Relaxed point defects in MgBeSn2As4 (I-4)

Each is one defect in a periodic cell, named by the atoms that it adds and removes. Nearby atoms may have rearranged, and its site needn't be the most stable one. Unless it was free, the lattice is the bulk crystal's, which may come from another functional.

One interstitial H atom (As24Be6HMg6Sn12, charge +1), relaxed in r2SCAN+rVV10:
49
Lattice="2.8934 -8.6802 -5.8646 2.8934 8.6802 -5.8646 8.6802 -2.8934 5.8646" pbc="T T T"
Be 5.78 -2.907 -8.812
Sn 8.79 -0.106 -8.739
Be 5.478 3.104 -8.581
As 4.468 -4.178 -7.444
As 7.08 -1.622 -7.439
As 4.42 1.56 -7.413
Sn 5.911 -5.747 -5.971
Mg 2.905 -2.887 -5.877
Mg 8.664 -2.902 -5.863
Sn 5.808 0.005 -5.854
Mg 8.655 2.9 -5.875
Sn 11.531 0.013 -5.845
Sn 5.734 5.828 -5.839
As 4.403 -7.323 -4.508
As 7.389 -4.466 -4.262
As 13.153 -4.489 -4.27
As 4.166 -1.304 -4.307
As 9.937 -1.322 -4.285
As 7.419 1.317 -4.295
As 4.164 4.46 -4.291
H 4.074 -6.24 -3.449
Be 2.885 0.012 -2.958
Sn 5.82 2.908 -2.96
Be 8.681 -5.802 -2.944
Sn 5.757 -2.878 -2.939
Sn 11.528 -2.917 -2.939
Be 8.672 -0.007 -2.933
Sn 11.538 2.932 -2.913
Be 8.68 5.761 -2.939
As 9.935 -10.24 -1.592
As 7.354 -7.05 -1.569
As 9.97 -4.523 -1.562
As 7.361 -1.298 -1.579
As 1.563 -1.235 -1.563
As 4.257 1.268 -1.634
As 9.977 1.289 -1.571
As 7.361 4.513 -1.565
As 4.159 -4.467 -1.54
Mg 11.408 5.739 -0.062
Sn 8.669 -2.897 -0.001
Mg 5.801 -0.002 -0.016
Mg 11.543 0.001 0.004
Sn 8.658 2.888 -0.001
As 4.551 -1.618 1.55
As 10.246 -7.31 1.563
As 7.052 -4.207 1.564
As 10.27 -1.577 1.575
As 7.06 1.571 1.573
Sn 8.673 0.003 2.927

One interstitial H atom (As24Be6HMg6Sn12, charge -1), loosely relaxed in r2SCAN+rVV10:
49
Lattice="2.8934 -8.6802 -5.8646 2.8934 8.6802 -5.8646 8.6802 -2.8934 5.8646" pbc="T T T"
Be 5.773 -2.917 -8.801
Sn 8.636 -0.031 -8.818
Be 5.716 2.846 -8.826
As 4.465 -4.196 -7.435
As 7.074 -1.627 -7.425
As 4.438 1.585 -7.438
Sn 5.8 -5.788 -5.856
Mg 2.9 -2.894 -5.873
Sn 11.536 -0.006 -5.893
Mg 8.616 2.892 -5.928
Sn 5.749 5.706 -5.904
Mg 8.63 -2.944 -5.84
Sn 5.742 -0.032 -5.838
As 4.149 -7.12 -4.319
As 9.947 -7.061 -4.258
As 13.174 -4.479 -4.291
As 4.167 -1.361 -4.272
As 9.948 -1.336 -4.303
As 7.404 1.303 -4.302
As 4.147 4.433 -4.284
As 7.327 -4.467 -4.248
Be 8.635 -5.766 -2.956
Be 8.807 0.094 -2.965
Sn 11.547 -2.922 -2.922
Be 2.975 -0.01 -2.924
Sn 5.8 2.881 -2.929
Sn 5.863 -2.793 -2.717
As 9.974 -10.294 -1.596
As 7.327 -7.09 -1.607
As 4.127 -4.559 -1.642
As 9.955 -4.528 -1.572
As 1.628 -1.244 -1.565
As 4.24 1.273 -1.555
As 10.111 1.414 -1.623
As 7.359 4.522 -1.578
As 7.805 -0.839 -1.168
H 8.729 -0.105 -0.175
Mg 11.526 -0.025 -0.008
Sn 8.675 2.899 -0.015
Mg 11.553 5.772 -0.028
Sn 8.747 -2.91 0.055
Mg 5.745 0.008 0.069
As 10.267 -7.375 1.534
As 7.041 -4.203 1.518
As 4.448 -1.63 1.55
As 10.352 -1.618 1.651
Sn 8.743 -5.68 2.875
Be 5.779 -2.898 2.9
Sn 8.687 -0.007 2.917

One interstitial H atom (As24Be6HMg6Sn12, atomic moments summing to 0.6 μB), loosely relaxed in r2SCAN+rVV10:
49
Lattice="2.8934 -8.6802 -5.8646 2.8934 8.6802 -5.8646 8.6802 -2.8934 5.8646" pbc="T T T"
Be 5.798 -2.902 -8.793
Sn 8.681 -0.013 -8.792
Be 5.764 2.859 -8.827
As 4.493 -4.179 -7.425
As 7.106 -1.619 -7.426
As 4.48 1.601 -7.435
Sn 5.813 -5.8 -5.869
Mg 2.907 -2.902 -5.869
Mg 8.674 -2.914 -5.853
Sn 5.8 -0.004 -5.856
Mg 2.912 2.891 -5.866
Sn 5.778 5.76 -5.871
As 4.193 -7.113 -4.3
As 9.969 -7.063 -4.25
As 7.387 -4.481 -4.276
As 13.198 -4.475 -4.279
As 4.167 -1.305 -4.297
As 9.984 -1.328 -4.3
As 7.427 1.316 -4.29
As 4.184 4.461 -4.272
Be 8.797 0.068 -2.968
Be 8.66 -5.768 -2.922
Sn 5.74 -2.913 -2.888
Sn 11.583 -2.903 -2.916
Be 2.943 0.015 -2.928
Sn 5.829 2.899 -2.926
As 10.005 -10.291 -1.572
As 7.363 -7.076 -1.578
As 4.151 -4.562 -1.571
As 9.992 -4.509 -1.566
As 1.625 -1.251 -1.565
As 4.258 1.278 -1.574
As 10.062 1.337 -1.575
As 7.388 4.522 -1.565
As 7.58 -1.118 -1.441
H 7.888 -0.094 -0.3
Sn 8.683 -8.68 -0.012
Mg 5.791 -5.779 -0.016
Mg 0.01 -0.007 -0.004
Sn 8.693 2.903 0.004
Sn 8.763 -2.901 0.056
Mg 5.753 0.031 0.072
As 10.293 -7.37 1.564
As 7.089 -4.201 1.565
As 4.502 -1.609 1.578
As 10.341 -1.563 1.622
Sn 8.733 -5.744 2.934
Be 5.813 -2.896 2.927
Sn 8.696 0.009 2.952

One interstitial Cl atom (As24Be6ClMg6Sn12, charge -1), loosely relaxed in r2SCAN+rVV10:
49
Lattice="2.8934 -8.6802 -5.8646 2.8934 8.6802 -5.8646 8.6802 -2.8934 5.8646" pbc="T T T"
Be 5.803 -2.884 -8.825
Be 5.728 2.875 -8.805
As 4.558 -4.201 -7.436
As 7.067 -1.565 -7.447
As 4.368 1.665 -7.412
Sn 5.826 -5.875 -5.892
Mg 2.927 -2.936 -5.933
Mg 8.637 -2.856 -5.872
Sn 5.737 0.05 -5.877
Sn 11.562 -0.002 -5.875
Sn 5.784 5.725 -5.858
Mg 8.657 2.92 -5.849
As 4.159 -7.109 -4.299
As 7.378 -4.505 -4.349
As 13.184 -4.444 -4.296
As 4.163 -1.354 -4.343
As 9.95 -1.302 -4.291
As 7.365 1.337 -4.288
As 4.133 4.431 -4.31
As 9.857 -6.899 -4.1
Sn 5.728 -2.991 -3.051
Sn 5.793 -8.684 -2.957
Sn 11.555 -2.896 -2.93
Be 8.661 0.019 -2.946
Sn 5.76 2.904 -2.912
Be 8.555 -5.669 -2.846
Be 3.082 -0.14 -2.797
As 7.314 -1.468 -1.724
As 10.052 1.489 -1.712
As 9.981 -10.29 -1.58
As 4.178 -4.552 -1.605
As 9.998 -4.525 -1.565
As 7.322 4.591 -1.61
As 7.314 -7.069 -1.543
As 1.642 -1.299 -1.536
As 4.361 1.197 -1.487
Sn 8.789 -2.883 0.033
Mg 11.348 -0.023 0.042
Sn 8.614 2.984 0
Mg 6.062 -0.006 0.058
Cl 8.732 -0.006 0.225
As 10.306 -7.356 1.527
As 7.084 -4.138 1.52
As 4.519 -1.555 1.514
As 10.473 -1.77 1.833
Sn 8.747 -5.67 2.833
Be 5.779 -2.862 2.887
Sn 8.713 0.008 2.957
Mg 8.688 -2.901 5.831

One interstitial Cl atom (As24Be6ClMg6Sn12, charge +1), loosely relaxed in r2SCAN+rVV10:
49
Lattice="2.8934 -8.6802 -5.8646 2.8934 8.6802 -5.8646 8.6802 -2.8934 5.8646" pbc="T T T"
Be 5.779 -2.907 -8.763
Be 5.449 3.136 -8.649
Sn 8.866 -0.144 -8.478
As 4.512 -4.231 -7.367
As 7.039 -1.619 -7.344
As 4.377 1.661 -7.341
Sn 6.116 -5.788 -6.007
Mg 2.928 -2.895 -5.847
Mg 8.665 -2.874 -5.789
Sn 11.579 0.047 -5.794
Sn 5.786 0.091 -5.83
As 5.132 -7.95 -4.824
Cl 3.221 -6.469 -4.488
As 9.981 -7.074 -4.265
As 4.176 -1.27 -4.316
As 7.497 1.351 -4.344
As 4.188 4.524 -4.28
As 7.413 -4.458 -4.202
As 13.191 -4.437 -4.219
As 9.972 -1.287 -4.246
Be 2.887 0.037 -2.98
Sn 5.912 2.971 -3.043
Be 8.728 -5.781 -2.915
Sn 5.741 -2.854 -2.935
Sn 11.56 -2.867 -2.875
Be 8.68 0.034 -2.92
Sn 11.371 3.04 -2.938
As 4.396 1.297 -1.776
As 1.505 -1.233 -1.659
As 9.955 -10.233 -1.559
As 4.133 -4.461 -1.6
As 7.371 -1.282 -1.595
As 7.35 4.594 -1.557
As 7.434 -7.013 -1.503
As 10.009 -4.507 -1.529
As 9.931 1.364 -1.541
Mg 5.757 -5.718 -0.073
Sn 8.673 -2.866 -0.005
Sn 2.812 -2.83 -0.049
Mg 5.846 0.058 -0.038
Mg 11.499 0.093 0.045
Sn 8.656 2.978 0.037
Mg 11.491 5.746 -0.039
As 6.942 -4.083 1.516
As 4.51 -1.543 1.502
As 10.107 -7.121 1.625
As 10.263 -1.545 1.575
Be 5.777 -2.824 2.955
Sn 8.685 0.012 2.96

One interstitial Cl atom (As24Be6ClMg6Sn12, atomic moments summing to 0.6 μB), loosely relaxed in r2SCAN+rVV10:
49
Lattice="2.8934 -8.6802 -5.8646 2.8934 8.6802 -5.8646 8.6802 -2.8934 5.8646" pbc="T T T"
Be 5.749 -2.872 -8.783
Be 5.405 3.092 -8.666
Sn 8.844 -0.156 -8.647
As 4.442 -4.153 -7.41
As 7.033 -1.584 -7.398
As 4.319 1.657 -7.316
Sn 6.03 -5.706 -6.038
Mg 8.649 -2.842 -5.833
Sn 11.551 0.042 -5.802
Sn 5.773 0.088 -5.847
Mg 2.975 -8.571 -5.711
As 7.501 1.347 -4.369
As 9.928 -7.091 -4.274
Cl 3.356 -6.589 -4.314
As 13.173 -4.414 -4.252
As 4.158 -1.268 -4.315
As 4.189 4.569 -4.299
As 7.397 -4.418 -4.235
As 9.936 -1.285 -4.245
Sn 5.939 3.018 -3.099
Be 2.891 0.063 -2.97
Be 8.678 -5.778 -2.927
Sn 5.72 -2.858 -2.93
Sn 11.53 -2.872 -2.885
Be 8.633 0.024 -2.903
Sn 11.424 3.021 -2.903
Be 8.792 5.747 -2.811
As 4.386 1.424 -1.844
As 7.391 -7.058 -1.554
As 4.099 -4.473 -1.599
As 1.517 -1.191 -1.586
As 7.274 -1.229 -1.55
As 10.02 -10.273 -1.473
As 9.947 -4.479 -1.534
As 9.918 1.349 -1.544
As 7.366 4.575 -1.535
Mg 5.764 -5.73 -0.104
Mg 11.539 -5.765 0.029
Sn 2.878 -2.801 -0.01
Sn 8.623 -2.832 0.006
Mg 5.636 0.073 0.005
Sn 8.638 2.943 0.049
Mg 11.475 0.111 0.077
As 2.766 0.55 0.663
As 6.98 -4.155 1.538
As 10.095 -7.155 1.635
As 4.65 -1.713 1.641
As 10.232 -1.532 1.592
Sn 8.636 0.018 2.974

One interstitial Zn atom (As64Be16Mg16Sn32Zn, charge +2), relaxed in r2SCAN+rVV10:
129
Lattice="11.5736 11.5736 0 -11.5736 11.5736 0 0 11.5736 11.7293" pbc="T T T"
Mg 0.004 5.79 0.002
Sn 2.877 8.669 0.003
Mg 0.007 11.585 0.011
Mg 5.793 11.575 0.012
Sn 8.695 14.452 0.012
Sn -2.899 20.244 -0.001
Mg 0.004 23.139 0.023
As 4.557 15.753 1.531
As -1.282 4.214 1.565
As -4.498 7.373 1.583
As 1.265 7.369 1.581
As -7.083 9.996 1.569
As -1.283 10.003 1.559
As 4.477 10.007 1.56
As 7.078 13.143 1.585
As -10.308 13.157 1.582
As -4.513 13.163 1.589
As 1.272 13.177 1.585
As -1.418 15.742 1.556
As -7.091 15.785 1.562
As -4.572 18.972 1.555
As 1.407 18.986 1.585
As -1.287 21.547 1.574
Zn -0.004 17.354 2.829
Be -0.004 2.914 2.932
Sn -2.882 5.792 2.934
Sn 2.87 5.788 2.931
Be -5.751 8.715 2.922
Be -0.008 8.696 2.928
Be 5.748 8.714 2.937
Sn -2.884 11.578 2.925
Sn 2.873 11.575 2.936
Be -0.043 14.447 2.922
Be -5.838 14.469 2.925
Be 5.813 14.468 2.938
Sn -3.108 17.311 2.939
Sn 3.103 17.415 2.935
Be 0.031 20.301 2.934
Sn -2.882 23.15 2.941
Sn 2.87 23.151 2.929
As -1.307 7.4 4.289
As -4.458 9.978 4.29
As 1.308 9.957 4.291
As -7.11 13.159 4.29
As -1.316 13.185 4.304
As 4.475 13.182 4.271
As -10.258 15.741 4.295
As 7.12 15.746 4.29
As 1.334 15.836 4.28
As -1.34 18.881 4.289
As -7.116 18.968 4.284
As -4.476 21.533 4.278
As 1.321 21.528 4.314
As -1.304 24.758 4.29
As -4.558 15.683 4.36
As 4.566 19.027 4.354
Sn -0.001 5.78 5.852
Mg -2.885 8.688 5.854
Mg 2.886 8.685 5.858
Sn -0.006 11.553 5.864
Sn 5.78 11.568 5.855
Mg -2.9 14.447 5.88
Mg -8.68 14.466 5.854
Mg 2.922 14.45 5.861
Sn 5.837 17.344 5.89
Sn -5.842 17.359 5.886
Mg -2.925 20.282 5.872
Mg 2.903 20.268 5.881
Sn 5.783 23.134 5.872
Sn 0.001 23.153 5.866
Mg -2.881 26.046 5.861
Sn -0.014 17.34 6.026
As -1.631 10.265 7.447
As -4.195 12.884 7.445
As 1.592 12.906 7.411
As 4.149 16.07 7.424
As -9.974 18.677 7.419
As -4.175 18.66 7.414
As 7.414 18.698 7.444
As -7.41 21.837 7.431
As -1.611 21.828 7.433
As -4.187 24.47 7.412
As 1.615 24.464 7.427
As -1.616 27.631 7.437
As -7.427 16.031 7.461
As -1.652 15.993 7.51
As 1.615 18.721 7.478
As 4.174 21.836 7.462
Sn -0.01 8.679 8.774
Be 2.897 11.609 8.77
Sn 0.003 14.44 8.846
Sn 5.756 14.467 8.761
Be -8.7 17.376 8.783
Be -2.909 17.379 8.817
Be 2.889 17.376 8.81
Be 8.693 17.384 8.788
Sn -5.773 20.271 8.767
Sn -0.018 20.278 8.84
Sn 5.787 20.256 8.808
Be -2.91 23.153 8.77
Be 2.891 23.167 8.801
Be 8.672 23.158 8.804
Sn 5.775 26.04 8.807
Sn 0.001 26.052 8.769
As -7.327 18.612 10.115
As -10.014 21.892 10.118
As -4.203 21.866 10.149
As -1.548 24.401 10.118
As -4.237 27.671 10.107
As -1.582 12.825 10.179
As -4.195 16.054 10.159
As 1.584 16.075 10.162
As -1.582 18.636 10.168
As 4.203 18.648 10.159
As 1.587 21.879 10.167
As 7.366 21.863 10.165
As -7.364 24.425 10.151
As 4.215 24.416 10.168
As 1.588 27.64 10.151
As -1.573 30.221 10.163
Sn -8.598 20.305 11.602
Sn -2.981 25.968 11.602
Mg -5.746 17.377 11.72
Mg 5.76 17.351 11.714
Sn -2.891 20.254 11.728
Mg -5.784 23.153 11.723
Sn -8.688 26.025 11.727
Sn 2.896 26.029 11.722
Mg 0.01 28.934 11.681

One interstitial Zn atom (As64Be16Mg16Sn32Zn), relaxed in r2SCAN+rVV10:
129
Lattice="11.5736 11.5736 0 -11.5736 11.5736 0 0 11.5736 11.7293" pbc="T T T"
Sn -2.889 2.894 0.005
Mg -5.775 5.794 0.008
Mg 0.007 5.791 0.005
Mg 5.759 5.81 0.026
Sn -2.893 8.664 0.004
Sn 2.894 8.665 0.003
Mg 0.016 11.561 0.012
Mg 5.79 11.597 0.013
Sn -2.883 14.358 0.015
Sn 2.897 14.459 0.01
Mg 0.059 17.356 0.018
Zn -2.873 17.351 0.155
As -1.287 4.22 1.572
As -4.507 7.368 1.593
As 1.274 7.369 1.589
As -7.064 9.996 1.579
As -1.292 9.994 1.571
As 4.507 9.996 1.556
As -4.531 13.122 1.609
As -10.297 13.175 1.596
As 1.272 13.157 1.585
As 7.068 13.167 1.592
As -7.084 15.781 1.566
As -1.274 15.754 1.614
As 4.5 15.794 1.571
As -4.498 18.998 1.614
As 1.291 18.959 1.588
As -1.261 21.624 1.588
Be -0.005 2.92 2.943
Sn 2.881 5.784 2.942
Be -5.783 8.696 2.942
Be -0.002 8.698 2.942
Sn -8.683 11.579 2.925
Sn 2.895 11.573 2.928
Be -5.802 14.482 2.933
Be 5.784 14.491 2.94
Sn 2.902 17.376 2.947
Sn 8.678 17.364 2.947
Be 0.008 20.282 2.933
Be 5.755 8.726 2.961
Sn -2.894 11.561 2.956
Sn 8.676 11.599 2.961
Be 0.047 14.452 2.979
Sn -2.897 17.371 3.075
As -1.309 7.4 4.305
As -4.466 9.943 4.315
As 1.318 9.967 4.297
As -7.097 13.177 4.294
As -1.309 13.2 4.282
As 4.486 13.168 4.286
As -10.264 15.747 4.311
As -4.504 15.722 4.338
As 7.106 15.745 4.309
As 1.325 15.757 4.3
As -7.099 18.966 4.291
As -1.268 18.996 4.338
As 4.492 18.977 4.304
As -4.467 21.515 4.285
As 1.323 21.539 4.3
As -1.309 24.779 4.314
Mg 2.9 14.464 5.847
Mg 2.894 8.681 5.862
Sn -0.009 11.584 5.854
Mg -8.672 14.474 5.865
Mg -2.874 14.47 5.878
Sn 0.026 17.349 5.897
Sn 5.772 17.339 5.883
Sn -5.807 17.361 5.892
Mg -2.896 20.267 5.88
Mg 2.902 20.26 5.866
Mg 8.694 20.257 5.894
Sn -5.777 23.121 5.856
Sn -0.003 23.143 5.866
Sn 5.791 23.138 5.868
Mg -2.904 26.04 5.897
Sn 0.005 28.937 5.888
As -1.617 10.303 7.426
As -4.187 12.903 7.426
As 1.602 12.901 7.418
As 4.127 16.046 7.426
As -9.953 18.688 7.434
As -4.185 18.683 7.437
As 1.624 18.69 7.446
As 7.394 18.664 7.449
As -7.406 21.831 7.437
As -1.616 21.84 7.447
As 4.166 21.843 7.448
As -4.197 24.439 7.421
As 1.613 24.464 7.426
As -7.42 16.049 7.464
As -1.614 16.055 7.457
As -1.625 27.631 7.469
Sn 0.034 8.759 8.801
Be -2.884 11.622 8.774
Be 2.889 11.594 8.774
Sn 5.734 14.43 8.788
Sn 0.004 14.474 8.8
Be -8.685 17.393 8.8
Be -2.897 17.382 8.804
Be 2.892 17.373 8.793
Sn -5.793 20.264 8.802
Sn -0.004 20.26 8.799
Sn 5.786 20.264 8.792
Be -2.909 23.152 8.779
Be 2.891 23.167 8.804
Sn 0.002 26.039 8.793
Sn 5.783 26.047 8.804
Be -2.893 28.952 8.837
As 7.352 21.918 10.123
As -1.55 24.383 10.136
As -1.572 12.86 10.161
As -4.202 16.08 10.16
As 1.589 16.08 10.161
As -7.358 18.64 10.167
As -1.571 18.637 10.163
As 4.218 18.64 10.154
As -9.941 21.916 10.165
As -4.199 21.861 10.16
As 1.592 21.859 10.161
As -7.396 24.375 10.15
As 4.209 24.427 10.167
As -4.203 27.627 10.199
As 1.592 27.643 10.153
As -1.554 30.243 10.184
Mg 0.031 11.605 11.725
Sn -8.666 20.268 11.727
Sn 8.69 20.369 11.726
Mg -5.798 23.14 11.722
Sn -8.678 26.013 11.716

One interstitial Zn atom (As64Be16Mg16Sn32Zn, charge +1, atomic moments summing to 0.6 μB), relaxed in r2SCAN+rVV10:
129
Lattice="11.5736 11.5736 0 -11.5736 11.5736 0 0 11.5736 11.7293" pbc="T T T"
Mg 0.005 5.793 0.009
Sn -2.892 8.68 0.005
Sn 2.882 8.676 0.009
Sn 8.663 8.674 0
Mg -0.004 11.598 0.015
Mg 5.794 11.58 0.01
Sn -8.688 14.449 0.004
Sn 8.69 14.452 0.013
Mg 0.01 23.136 0.021
As -1.34 15.75 1.534
As 4.565 15.752 1.531
As -4.602 18.984 1.534
As -1.282 4.212 1.569
As -4.501 7.375 1.591
As 1.268 7.375 1.588
As -7.047 10.017 1.576
As -1.287 10.009 1.568
As 4.486 10.011 1.564
As -10.303 13.149 1.59
As -4.547 13.14 1.599
As 7.071 13.15 1.59
As 1.271 13.183 1.589
As -7.088 15.782 1.567
As 1.349 18.991 1.558
As -1.292 21.552 1.571
Be -0.001 2.911 2.936
Sn -2.883 5.79 2.939
Sn 2.877 5.791 2.933
Be -5.746 8.722 2.936
Be -0.008 8.703 2.935
Be 5.75 8.717 2.936
Sn -2.894 11.585 2.935
Sn 2.877 11.581 2.93
Be -5.84 14.463 2.937
Be -0.014 14.467 2.943
Be 5.811 14.473 2.944
Sn -3.081 17.334 2.903
Zn -0.009 17.356 2.883
Sn 3.071 17.409 2.918
Be 0.008 20.301 2.944
Sn 2.884 23.146 2.942
Sn -2.884 23.15 2.937
As -1.306 7.399 4.296
As -4.45 9.975 4.309
As 1.313 9.965 4.295
As -7.113 13.168 4.309
As -1.311 13.195 4.301
As 4.478 13.182 4.279
As -10.256 15.744 4.299
As -4.54 15.692 4.332
As 7.119 15.748 4.301
As 1.36 15.811 4.315
As -1.341 18.921 4.304
As -7.111 18.972 4.29
As 4.554 19.022 4.337
As -4.47 21.528 4.283
As 1.321 21.519 4.312
As -1.303 24.756 4.295
Mg -2.878 8.686 5.87
Mg 2.888 8.689 5.864
Sn -0.007 11.561 5.866
Sn 5.784 11.563 5.856
Mg -2.895 14.468 5.872
Mg 2.934 14.453 5.881
Sn -5.825 17.35 5.874
Sn 5.823 17.353 5.888
Mg -2.924 20.275 5.886
Mg 2.91 20.265 5.88
Sn 0.005 23.145 5.868
Sn 5.789 23.14 5.878
Mg -2.878 26.045 5.87
Mg 2.889 26.045 5.873
Sn -0.001 28.925 5.865
Sn 0.009 17.363 6.023
As -4.183 12.896 7.44
As 1.593 12.906 7.418
As 4.148 16.073 7.433
As -9.972 18.681 7.427
As -4.181 18.657 7.422
As 7.408 18.694 7.448
As -7.407 21.838 7.438
As -1.609 21.829 7.44
As -4.188 24.467 7.416
As 1.605 24.467 7.439
As -1.622 10.268 7.454
As -7.418 16.041 7.463
As -1.639 16.012 7.503
As 1.636 18.726 7.497
As 4.176 21.84 7.463
As -1.616 27.628 7.452
Sn -0.007 8.682 8.791
Be -2.897 11.594 8.804
Be 2.892 11.606 8.776
Sn 0.003 14.449 8.842
Sn 5.76 14.472 8.766
Be -8.691 17.382 8.791
Be -2.903 17.38 8.818
Be 2.895 17.381 8.822
Be 8.681 17.38 8.797
Sn -5.778 20.264 8.778
Sn -0.009 20.281 8.842
Sn 5.79 20.262 8.812
Be -2.903 23.159 8.777
Be 2.89 23.168 8.804
Sn -0.006 26.047 8.798
Sn 5.781 26.042 8.808
As -7.335 18.623 10.133
As -9.998 21.884 10.132
As -4.198 21.863 10.147
As -7.367 24.43 10.147
As -1.578 24.412 10.144
As -4.238 27.655 10.118
As -1.576 12.83 10.182
As -4.194 16.063 10.162
As 1.586 16.078 10.169
As -1.578 18.64 10.172
As 4.206 18.656 10.165
As 1.584 21.888 10.179
As 7.372 21.875 10.161
As 4.214 24.421 10.167
As 1.593 27.649 10.153
As -1.582 30.22 10.165
Mg 5.76 17.347 11.709
Mg -5.75 17.379 11.722
Sn -8.594 20.308 11.654
Mg -5.782 23.155 11.707
Sn -2.992 25.986 11.661
Sn 2.898 26.034 11.727
Mg 0.012 28.942 11.689

One interstitial Li atom (As24Be6LiMg6Sn12, charge -1), relaxed in r2SCAN+rVV10:
49
Lattice="2.8934 -8.6802 -5.8646 2.8934 8.6802 -5.8646 8.6802 -2.8934 5.8646" pbc="T T T"
Be 5.952 -2.827 -8.82
As 4.562 1.571 -7.505
As 4.668 -4.006 -7.407
As 7.177 -1.593 -7.442
Mg 2.976 2.773 -5.967
Sn 5.838 -5.745 -5.894
Mg 2.945 -2.908 -5.874
Sn 11.503 -0.08 -5.86
Sn 5.827 -0.018 -5.865
Mg 8.698 -2.871 -5.823
As 4.186 -7.073 -4.36
As 4.179 4.462 -4.374
As 7.444 -4.48 -4.266
As 13.218 -4.507 -4.306
As 4.173 -1.292 -4.295
As 7.404 1.317 -4.28
As 10.051 -7.073 -4.249
As 9.913 -1.3 -4.202
Sn 5.826 -8.627 -2.953
Be 2.912 -5.781 -3.007
Be 2.85 0.034 -3.004
Sn 11.536 2.864 -2.952
Be 8.756 -5.763 -2.938
Sn 5.803 -2.881 -2.938
Sn 11.592 -2.92 -2.937
Be 8.638 0.01 -2.889
Sn 5.735 2.862 -2.86
As 1.551 -1.261 -1.655
As 7.44 -7.048 -1.594
As 4.199 -4.515 -1.614
As 4.128 1.197 -1.561
As 7.357 4.644 -1.625
As 10.017 -4.495 -1.529
As 7.343 -1.263 -1.536
As 9.958 1.28 -1.515
As 9.658 -10.654 -1.418
Mg 5.779 -5.827 -0.052
Sn 2.872 -2.871 -0.087
Sn 8.594 2.993 -0.073
Sn 8.716 -2.836 0.025
Mg 5.816 0.087 0.029
Mg 11.573 5.764 -0.02
As 10.27 -7.396 1.522
As 7.065 -4.233 1.498
As 4.483 -1.558 1.484
As 10.241 -1.457 1.632
Li 10.209 1.433 1.672
Be 5.715 -2.941 2.752
Sn 8.528 -0.08 3.346

One interstitial Li atom (As64Be16LiMg16Sn32, charge +1), relaxed in r2SCAN+rVV10:
129
Lattice="11.5736 11.5736 0 -11.5736 11.5736 0 0 11.5736 11.7293" pbc="T T T"
Mg -5.78 5.791 0.002
Sn -2.896 8.672 0.005
Mg -5.779 11.585 0.009
Mg 0.009 11.577 0.002
Mg 5.794 11.569 0.012
Sn 2.9 14.452 0.006
Sn 8.683 14.452 0.002
Sn 2.894 20.249 0.001
As -7.132 15.777 1.532
As -1.247 15.763 1.538
As -1.293 4.211 1.562
As -4.517 7.37 1.585
As 1.24 7.39 1.568
As -7.07 10.002 1.559
As -1.295 10.01 1.561
As 4.505 9.982 1.566
As 1.286 13.143 1.586
As -10.301 13.159 1.593
As -4.514 13.171 1.586
As 7.059 13.153 1.584
As 4.506 15.784 1.561
As 1.282 18.944 1.585
As -4.441 18.958 1.551
As -1.279 21.576 1.567
Sn 2.779 5.775 2.935
Be -5.792 8.699 2.931
Be -0.022 8.71 2.935
Be 5.794 8.686 2.928
Sn -8.674 11.581 2.93
Sn -2.903 11.584 2.935
Sn 2.899 11.568 2.939
Sn 8.667 11.57 2.931
Be -5.801 14.483 2.927
Be 0.015 14.469 2.934
Be 5.784 14.481 2.932
Be 11.547 14.475 2.931
Li -5.791 17.363 2.924
Sn -2.779 17.378 2.925
Sn 2.898 17.364 2.932
Sn 8.671 17.363 2.932
Be 0.017 20.277 2.929
As -1.316 7.396 4.288
As -4.469 9.963 4.293
As 1.316 9.959 4.293
As -7.095 13.191 4.292
As -1.306 13.182 4.286
As 4.484 13.176 4.29
As -10.291 15.72 4.323
As 1.33 15.743 4.292
As 7.109 15.742 4.294
As -4.438 15.773 4.306
As -7.131 18.953 4.314
As -1.27 18.993 4.316
As 4.48 18.97 4.29
As -4.467 21.518 4.296
As 1.331 21.541 4.292
As -1.319 24.742 4.29
Mg -2.89 8.69 5.86
Mg 2.872 8.707 5.887
Sn 0 11.566 5.867
Mg -8.675 14.464 5.868
Mg -2.865 14.459 5.877
Mg 2.904 14.468 5.861
Mg 8.684 14.469 5.862
Sn 0.025 17.345 5.877
Sn 5.788 17.35 5.861
Sn 11.551 17.357 5.877
Mg -2.885 20.265 5.869
Mg 2.904 20.26 5.861
Sn -5.785 23.13 5.864
Sn 0.001 23.135 5.866
Sn 5.787 23.143 5.864
Sn -5.791 17.348 5.956
As -1.618 10.261 7.446
As -4.182 12.897 7.423
As 1.606 12.896 7.423
As 4.168 16.048 7.444
As -1.622 16.059 7.444
As -9.966 18.669 7.423
As 1.618 18.685 7.431
As 7.395 18.681 7.419
As 4.165 21.841 7.444
As -4.175 24.458 7.42
As 1.606 24.464 7.427
As -7.422 16.024 7.48
As -4.169 18.701 7.452
As -7.403 21.837 7.451
As -1.617 21.835 7.452
As -1.628 27.615 7.455
Sn 0.009 8.688 8.787
Be -2.892 11.596 8.788
Be 2.884 11.59 8.791
Sn -0.014 14.467 8.787
Sn 5.787 14.467 8.782
Be -8.689 17.38 8.808
Be -2.895 17.375 8.806
Be 2.897 17.377 8.791
Be 8.671 17.377 8.789
Sn -5.795 20.271 8.819
Sn -0.002 20.256 8.802
Sn 5.783 20.259 8.783
Be -2.897 23.162 8.796
Be 2.89 23.164 8.796
Sn -0.001 26.041 8.8
Sn 5.789 26.029 8.821
As 1.571 16.086 10.138
As 7.364 21.874 10.141
As -7.348 24.419 10.148
As -4.194 27.636 10.144
As -1.556 30.201 10.141
As -1.571 12.85 10.158
As -4.2 16.073 10.16
As -7.359 18.64 10.165
As -1.575 18.643 10.161
As 4.212 18.648 10.151
As -9.989 21.865 10.155
As -4.201 21.873 10.165
As 1.586 21.865 10.155
As -1.569 24.419 10.158
As 4.216 24.41 10.17
As 1.59 27.64 10.157
Mg 0.009 11.582 11.727
Sn 2.847 14.426 11.677
Mg -0.011 17.358 11.725
Mg 5.8 17.366 11.674
Sn 2.895 20.247 11.727
Sn 8.735 20.283 11.673
Sn -2.89 26.025 11.725
Mg 0.028 28.948 11.723
